Relaxed structures from a DFT study of S on O's site in InGaZnO4 (P2/m)

They can include metastable forms and reference structures, such as a clean host or a free molecule. Learned potentials proposed many of the starting structures, and made any amorphous part.

A periodic cell (Ga24In24O95SZn24), relaxed in HSE06:
168
Lattice="-9.4983 3.2922 -8.6329 -2.0037 -9.8765 8.6329 -7.7547 6.5843 8.6329" pbc="T T T"
O -11.379 4.939 -5.501
O -8.592 3.293 -5.315
In -10.507 0.005 -4.306
In -7.618 1.649 -4.304
In -10.479 3.283 -4.311
O -12.383 3.308 -3.358
O -6.65 0.001 -3.296
O -9.555 -1.645 -3.188
O -9.543 1.647 -3.185
Zn -12.469 3.323 -1.372
Zn -12.462 6.561 -1.373
Zn -12.458 0.03 -1.32
Zn -6.696 -0.004 -1.324
Zn -6.7 3.308 -1.329
Ga -9.577 4.948 -1.256
Ga -15.306 8.221 -1.266
Ga -9.567 -1.644 -1.25
Ga -3.797 1.647 -1.242
Ga -9.577 1.656 -1.243
O -10.475 0.002 -1.067
O -10.49 3.307 -1.075
O -10.46 -3.299 -1.048
O -4.709 -0.004 -1.025
O -13.48 1.685 -0.954
O -7.715 -1.657 -0.933
O -7.717 1.653 -0.929
O -13.423 4.944 -0.757
O -9.539 -4.93 0.93
O -3.779 -1.675 0.896
O -9.559 -1.638 0.9
O -3.774 1.648 0.926
O -9.575 1.655 0.877
O -9.567 4.943 0.907
O -12.535 -3.276 1.012
O -6.783 -3.309 1.014
O -12.542 0.013 1.023
O -6.808 -0.01 1.032
O -1.026 -0.014 1.018
O -6.811 3.312 1.036
O -15.265 8.26 0.996
O -12.531 3.268 1.114
O -15.284 4.935 1.076
O -12.526 6.607 1.126
Ga -7.696 -4.95 1.239
Ga -7.712 -1.668 1.179
Ga -1.944 -1.656 1.246
Ga -13.447 -1.633 1.236
Zn -4.806 -0.019 1.237
Ga -7.725 1.651 1.174
Zn -10.552 -6.576 1.327
Zn -10.561 -3.286 1.309
Zn -4.807 -3.306 1.324
Zn -10.57 0.007 1.318
Ga -13.448 1.644 1.284
Zn -10.566 3.294 1.337
Ga -13.388 4.938 1.315
Zn -16.333 6.649 1.37
O -7.735 -1.709 3.13
O -7.757 1.647 3.102
O -7.74 5.002 3.141
O -7.697 -4.948 3.186
O -13.448 -1.639 3.174
O -1.944 -1.641 3.188
O -4.83 -0.048 3.21
O -13.448 1.636 3.229
O -4.83 3.341 3.214
O -13.436 4.936 3.24
O -13.442 8.24 3.232
O -10.602 -3.293 3.296
O -4.858 -3.302 3.307
O -10.612 0.002 3.299
O -16.356 3.284 3.341
O -10.606 3.298 3.323
O -16.355 6.588 3.342
O -10.604 6.592 3.331
In -6.802 -0.081 4.113
In -3.778 1.646 4.106
In -6.803 3.375 4.118
In -6.748 -6.584 4.328
In -9.626 -4.937 4.309
In -3.878 -4.935 4.327
In -12.488 -3.28 4.306
In -6.754 -3.315 4.322
In -15.386 -1.652 4.317
In -9.648 -1.654 4.308
In -3.884 -1.639 4.31
In -12.505 -0.004 4.325
In -15.378 1.636 4.335
In -9.626 1.645 4.318
In -12.498 3.282 4.345
In -15.38 4.934 4.332
In -9.649 4.951 4.336
In -12.501 6.589 4.339
O -8.652 -6.574 5.33
O -2.904 -6.583 5.328
O -14.384 -3.305 5.275
O -8.658 -3.295 5.313
O -2.912 -3.276 5.32
O -14.407 -0.02 5.33
O -8.654 -0.028 5.278
O -14.406 3.287 5.335
O -8.651 3.314 5.288
O -11.551 -4.928 5.432
O -5.807 -4.947 5.449
O -5.83 -1.657 5.411
O -11.556 -1.646 5.438
O -11.541 1.634 5.45
O -5.8 -8.227 5.461
S -5.791 1.644 5.534
O -17.307 1.651 5.452
O -11.561 4.942 5.462
Zn -2.939 -6.572 7.311
Zn -8.698 -3.271 7.304
Zn -14.45 -0.029 7.32
Zn -8.683 0 7.265
Zn -14.44 3.269 7.317
Zn -8.674 3.282 7.273
Zn -8.682 6.567 7.317
Ga -5.801 -4.921 7.396
Ga -11.561 -1.647 7.388
Ga -5.816 -1.635 7.358
Ga -17.304 1.64 7.393
Ga -11.54 1.634 7.397
Ga -11.543 4.919 7.402
O -6.718 -6.58 7.604
O -12.488 -3.283 7.574
O -6.719 -3.276 7.572
O -18.205 -0.01 7.597
O -12.467 -0.005 7.59
O -12.46 3.274 7.58
O -3.953 -8.233 7.704
O -9.731 -4.921 7.699
O -3.956 -4.925 7.683
O -15.475 -1.681 7.694
O -9.72 -1.629 7.693
O -15.464 1.624 7.703
O -9.692 1.641 7.692
O -9.697 4.919 7.692
O -6.749 -0.039 7.76
Ga -5.819 1.645 7.783
O -6.741 3.331 7.766
O -5.784 -4.914 9.523
O -11.546 -1.652 9.563
O -5.773 -1.678 9.619
O -11.538 1.636 9.556
O -8.791 -3.275 9.653
O -14.537 -0.01 9.674
O -8.815 0 9.722
O -8.809 3.283 9.717
Ga -3.925 -8.231 9.815
Ga -9.724 -4.911 9.821
Zn -6.813 -6.565 9.873
Ga -15.444 -1.644 9.918
Ga -9.71 -1.639 9.884
Ga -9.704 1.644 9.899
Zn -12.565 -3.285 9.971
Zn -6.816 -3.296 9.971
Zn -6.839 -0.069 10.001
Zn -12.56 -0.005 9.961
O -9.709 -1.646 11.834
O -9.713 1.649 11.846
O -6.866 -3.292 11.955
O -12.606 0 11.95
In -8.759 -3.271 12.966
In -11.629 -1.642 12.958
In -8.761 0.003 12.959
O -10.656 -3.287 13.965
O -7.832 -4.93 14.058

A periodic cell (Ga24In24O95SZn24), relaxed in DD-r2SCAN (24.7% exact exchange):
168
Lattice="-9.4467 3.2725 -8.5453 -1.9887 -9.8174 8.5453 -7.7065 6.545 8.5453" pbc="T T T"
O -11.31 4.91 -5.451
O -8.546 3.274 -5.268
In -10.451 0.005 -4.264
In -7.577 1.64 -4.264
In -10.421 3.264 -4.27
O -6.614 0.001 -3.263
O -12.314 3.292 -3.323
O -9.503 -1.635 -3.156
O -9.491 1.638 -3.153
Zn -12.398 3.305 -1.352
Zn -12.392 6.518 -1.353
Zn -12.385 0.031 -1.3
Zn -6.658 -0.004 -1.307
Zn -6.662 3.289 -1.312
Ga -9.515 -1.634 -1.235
Ga -9.526 1.647 -1.229
Ga -3.778 1.638 -1.23
Ga -9.525 4.918 -1.24
Ga -15.222 8.171 -1.246
O -10.416 0.002 -1.056
O -10.432 3.287 -1.063
O -10.401 -3.279 -1.038
O -4.683 -0.002 -1.015
O -7.674 -1.646 -0.93
O -7.675 1.643 -0.925
O -13.405 1.676 -0.946
O -13.352 4.914 -0.748
O -9.483 -4.9 0.918
O -3.757 -1.664 0.886
O -9.503 -1.627 0.889
O -9.519 1.644 0.867
O -3.751 1.638 0.921
O -9.512 4.913 0.895
O -12.464 -3.256 0.995
O -6.744 -3.289 0.997
O -12.471 0.012 1.007
O -6.771 -0.01 1.019
O -1.022 -0.014 1.001
O -6.774 3.292 1.023
O -15.176 8.213 0.981
O -12.46 3.248 1.097
O -15.196 4.905 1.073
O -12.455 6.567 1.108
Ga -7.651 -4.92 1.217
Ga -7.667 -1.66 1.16
Ga -13.369 -1.624 1.215
Ga -1.933 -1.645 1.225
Zn -4.782 -0.019 1.213
Ga -7.681 1.641 1.155
Zn -10.495 -6.535 1.303
Zn -10.503 -3.266 1.285
Zn -4.781 -3.286 1.301
Zn -10.511 0.007 1.295
Ga -13.369 1.634 1.261
Zn -10.508 3.274 1.312
Ga -13.311 4.908 1.297
Zn -16.242 6.61 1.349
O -7.652 -4.918 3.147
O -7.691 -1.702 3.093
O -13.37 -1.63 3.138
O -7.714 1.637 3.066
O -7.697 4.976 3.103
O -1.934 -1.63 3.151
O -4.802 -0.05 3.17
O -13.37 1.625 3.19
O -4.803 3.324 3.174
O -13.356 4.906 3.204
O -13.365 8.191 3.191
O -10.54 -3.273 3.256
O -4.831 -3.28 3.269
O -10.55 0.002 3.261
O -16.262 3.263 3.303
O -10.544 3.278 3.284
O -16.262 6.55 3.304
O -10.542 6.553 3.29
In -6.763 -0.082 4.065
In -3.755 1.636 4.051
In -6.764 3.356 4.07
In -6.709 -6.544 4.278
In -9.57 -4.907 4.261
In -3.856 -4.904 4.281
In -12.415 -3.26 4.26
In -6.716 -3.295 4.276
In -15.297 -1.643 4.274
In -9.591 -1.644 4.263
In -3.862 -1.629 4.268
In -12.432 -0.004 4.279
In -15.288 1.625 4.29
In -9.569 1.636 4.274
In -12.425 3.261 4.299
In -15.29 4.904 4.284
In -9.593 4.923 4.289
In -12.428 6.55 4.29
O -14.3 -3.289 5.222
O -8.601 -0.029 5.226
O -8.598 3.296 5.235
O -8.601 -6.534 5.276
O -2.888 -6.544 5.274
O -8.608 -3.276 5.261
O -2.895 -3.256 5.269
O -14.322 -0.02 5.279
O -14.322 3.266 5.282
O -5.766 -8.177 5.403
O -11.483 -4.899 5.378
O -5.774 -4.918 5.394
O -11.489 -1.636 5.384
O -5.799 -1.646 5.359
O -17.208 1.641 5.397
O -11.474 1.624 5.395
O -11.493 4.914 5.406
S -5.754 1.635 5.478
Zn -2.919 -6.532 7.241
Zn -8.644 -3.252 7.235
Zn -8.628 0 7.198
Zn -14.353 3.25 7.248
Zn -8.62 3.263 7.205
Zn -8.63 6.528 7.248
Ga -5.768 -4.892 7.322
Ga -11.495 -1.637 7.317
Ga -5.783 -1.625 7.291
Zn -14.363 -0.029 7.253
Ga -17.204 1.631 7.321
Ga -11.473 1.625 7.326
Ga -11.477 4.89 7.329
O -6.678 -6.542 7.527
O -12.416 -3.264 7.499
O -6.679 -3.258 7.496
O -18.098 -0.009 7.521
O -12.393 -0.004 7.514
O -12.386 3.255 7.502
O -3.932 -8.184 7.62
O -9.674 -4.892 7.617
O -3.934 -4.895 7.6
O -15.385 -1.673 7.613
O -9.663 -1.618 7.612
O -15.374 1.614 7.621
O -9.635 1.632 7.611
O -9.642 4.89 7.61
O -6.709 -0.038 7.687
Ga -5.788 1.635 7.707
O -6.7 3.31 7.692
O -5.747 -4.886 9.425
O -8.738 -3.255 9.549
O -5.736 -1.671 9.518
O -11.475 -1.643 9.464
O -11.468 1.627 9.457
O -14.451 -0.009 9.568
O -8.762 0.001 9.618
O -8.757 3.264 9.612
Ga -3.896 -8.181 9.707
Ga -9.665 -4.88 9.714
Zn -6.773 -6.526 9.762
Ga -15.351 -1.635 9.805
Ga -9.649 -1.629 9.774
Zn -12.486 -0.004 9.848
Ga -9.643 1.635 9.789
Zn -12.492 -3.265 9.858
Zn -6.777 -3.278 9.859
Zn -6.799 -0.07 9.893
O -9.649 -1.635 11.707
O -9.654 1.64 11.72
O -6.823 -3.274 11.829
O -12.53 0.002 11.821
In -8.706 -3.251 12.832
In -11.558 -1.631 12.822
In -8.707 0.003 12.824
O -10.592 -3.265 13.824
O -7.786 -4.901 13.917

A periodic cell (Ga24In24O95SZn24), relaxed in r2SCAN:
168
Lattice="-9.5138 3.2959 -8.5977 -2.0024 -9.8877 8.5977 -7.7605 6.5918 8.5977" pbc="T T T"
O -11.388 4.945 -5.488
O -8.606 3.297 -5.308
In -10.525 0.005 -4.292
In -7.631 1.652 -4.289
In -10.495 3.287 -4.295
O -6.661 0.001 -3.277
O -12.403 3.317 -3.337
O -9.57 -1.646 -3.174
O -9.558 1.649 -3.17
Zn -12.486 3.329 -1.358
Zn -12.479 6.564 -1.359
Zn -12.473 0.031 -1.306
Zn -6.706 -0.004 -1.312
Zn -6.71 3.312 -1.317
Ga -9.583 -1.645 -1.24
Ga -3.806 1.649 -1.232
Ga -9.594 1.658 -1.233
Ga -9.594 4.953 -1.244
Ga -15.329 8.23 -1.246
O -10.495 0.002 -1.057
O -10.512 3.31 -1.065
O -10.479 -3.302 -1.039
O -4.722 -0.003 -1.016
O -7.725 -1.658 -0.935
O -13.495 1.688 -0.947
O -7.727 1.655 -0.929
O -13.443 4.949 -0.755
O -9.553 -4.935 0.922
O -3.787 -1.677 0.89
O -9.573 -1.639 0.893
O -3.78 1.65 0.923
O -9.59 1.657 0.871
O -9.582 4.948 0.899
O -12.546 -3.279 0.996
O -6.787 -3.313 0.997
O -12.553 0.012 1.007
O -6.815 -0.01 1.021
O -1.024 -0.015 1.001
O -6.817 3.316 1.026
O -15.285 8.273 0.978
O -12.542 3.271 1.099
O -15.305 4.94 1.078
O -12.537 6.614 1.11
Ga -7.704 -4.956 1.221
Ga -7.72 -1.671 1.165
Ga -1.945 -1.658 1.228
Ga -13.462 -1.635 1.218
Zn -4.815 -0.019 1.219
Ga -7.735 1.653 1.16
Zn -10.568 -6.582 1.308
Zn -10.576 -3.289 1.29
Zn -4.815 -3.31 1.307
Zn -10.584 0.006 1.3
Ga -13.462 1.647 1.262
Zn -10.581 3.298 1.318
Ga -13.403 4.943 1.302
Zn -16.355 6.659 1.353
O -7.747 -1.716 3.11
O -7.767 1.649 3.084
O -7.753 5.014 3.12
O -7.706 -4.953 3.164
O -13.465 -1.641 3.154
O -1.949 -1.641 3.167
O -4.836 -0.049 3.184
O -13.466 1.637 3.205
O -4.836 3.347 3.188
O -13.451 4.941 3.222
O -13.46 8.249 3.206
O -10.614 -3.296 3.269
O -4.865 -3.304 3.283
O -10.624 0.002 3.274
O -16.376 3.286 3.314
O -10.618 3.301 3.298
O -16.375 6.597 3.316
O -10.616 6.6 3.304
In -6.81 -0.083 4.09
In -3.782 1.648 4.076
In -6.811 3.381 4.096
In -6.757 -6.592 4.304
In -9.638 -4.942 4.288
In -3.883 -4.94 4.306
In -12.502 -3.283 4.287
In -6.762 -3.318 4.305
In -15.405 -1.655 4.3
In -9.659 -1.656 4.289
In -3.889 -1.641 4.294
In -12.52 -0.004 4.304
In -15.396 1.637 4.316
In -9.637 1.647 4.301
In -12.513 3.284 4.326
In -15.398 4.94 4.31
In -9.661 4.957 4.316
In -12.516 6.597 4.317
O -8.661 -6.581 5.315
O -2.908 -6.59 5.313
O -14.402 -3.314 5.26
O -8.669 -3.299 5.301
O -2.915 -3.28 5.308
O -14.423 -0.02 5.318
O -8.66 -0.029 5.265
O -14.423 3.29 5.321
O -8.657 3.319 5.274
O -5.807 -8.235 5.439
O -5.813 -4.954 5.43
O -11.564 -4.934 5.413
O -5.838 -1.656 5.396
O -11.569 -1.647 5.42
O -11.554 1.635 5.431
O -17.328 1.654 5.433
O -11.575 4.949 5.443
S -5.795 1.646 5.513
Zn -8.69 0 7.245
Zn -2.94 -6.578 7.288
Zn -8.706 -3.274 7.283
Ga -5.824 -1.638 7.343
Zn -14.464 -0.029 7.3
Zn -14.455 3.273 7.295
Zn -8.682 3.286 7.253
Zn -8.691 6.574 7.296
Ga -5.809 -4.926 7.371
Ga -11.577 -1.649 7.366
Ga -17.326 1.643 7.37
Ga -11.555 1.636 7.374
Ga -11.559 4.924 7.377
O -12.509 -3.287 7.55
O -6.731 -3.281 7.545
O -6.73 -6.588 7.579
O -18.231 -0.008 7.571
O -12.485 -0.005 7.566
O -12.478 3.278 7.553
O -3.956 -8.242 7.667
O -9.74 -4.927 7.665
O -3.958 -4.93 7.65
O -15.488 -1.685 7.663
O -9.728 -1.629 7.662
O -6.762 -0.038 7.739
O -15.48 1.625 7.67
O -9.7 1.643 7.661
O -6.753 3.334 7.744
O -9.706 4.924 7.66
Ga -5.829 1.647 7.75
O -5.79 -4.919 9.482
O -11.559 -1.655 9.519
O -11.552 1.638 9.513
O -8.794 -3.278 9.601
O -5.778 -1.684 9.568
O -14.547 -0.01 9.622
O -8.819 0.001 9.673
O -8.813 3.287 9.667
Ga -3.922 -8.24 9.764
Zn -6.82 -6.572 9.819
Ga -9.732 -4.915 9.771
Ga -9.716 -1.641 9.831
Ga -9.71 1.646 9.844
Zn -12.579 -3.289 9.916
Zn -6.825 -3.301 9.918
Ga -15.457 -1.647 9.859
Zn -6.846 -0.072 9.949
Zn -12.573 -0.005 9.906
O -9.717 -1.648 11.777
O -9.722 1.651 11.789
O -6.871 -3.297 11.895
O -12.618 0.001 11.887
In -8.766 -3.275 12.914
In -11.64 -1.643 12.902
In -8.768 0.003 12.901
O -10.666 -3.289 13.917
O -7.839 -4.938 14.007
